Relaxed crystal structures

Cs3NbF8 (I-42m), relaxed in r2SCAN:
{"group": "I-42m", "cell": {"a": 7.137, "c": 9.111}, "sites": [["Cs", "2a", 0, 0, 0], ["Cs", "4d", 0, 0.5, 0.25], ["Nb", "2b", 0, 0, 0.5], ["F", "8i", 0.1177, 0.1177, 0.3184], ["F", "8i", 0.1903, 0.1903, 0.5626]]}

Cs2PtF6 (Fm-3m), relaxed in r2SCAN:
{"group": "Fm-3m", "cell": {"a": 9.035}, "sites": [["Pt", "4a", 0, 0, 0], ["Cs", "8c", 0.25, 0.25, 0.25], ["F", "24e", 0.2157, 0, 0]]}

Cs2PtF6 (Fm-3m), relaxed in PBE0:
{"group": "Fm-3m", "cell": {"a": 9.202}, "sites": [["Pt", "4a", 0, 0, 0], ["Cs", "8c", 0.25, 0.25, 0.25], ["F", "24e", 0.2104, 0, 0]]}

Cs2PtF6 (P-3m1), relaxed in PBE0:
{"group": "P-3m1", "cell": {"a": 6.29, "c": 5.172}, "sites": [["Pt", "1a", 0, 0, 0], ["Cs", "2d", "1/3", "2/3", 0.7085], ["F", "6i", 0.1485, -0.1485, 0.2067]]}

Cs2PdF6 (Fm-3m), relaxed in r2SCAN:
{"group": "Fm-3m", "cell": {"a": 9.017}, "sites": [["Pd", "4a", 0, 0, 0], ["Cs", "8c", 0.25, 0.25, 0.25], ["F", "24e", 0.213, 0, 0]]}

CsAuF6 (R-3m), relaxed in r2SCAN:
{"group": "R-3m", "cell": {"a": 5.775, "c": 15.578}, "sites": [["Cs", "3a", 0, 0, 0], ["Au", "3b", 0, 0, 0.5], ["F", "18h", 0.156, 0.844, 0.429]]}

CsAuF6 (P3m1), relaxed in r2SCAN:
{"group": "P3m1", "cell": {"a": 6.198, "c": 5.156}, "sites": [["Au", "1a", 0, 0, 0], ["Cs", "1b", "1/3", "2/3", 0.6545], ["F", "3d", 0.1477, -0.1477, 0.2074], ["F", "3d", -0.1457, 0.1457, 0.7863]]}
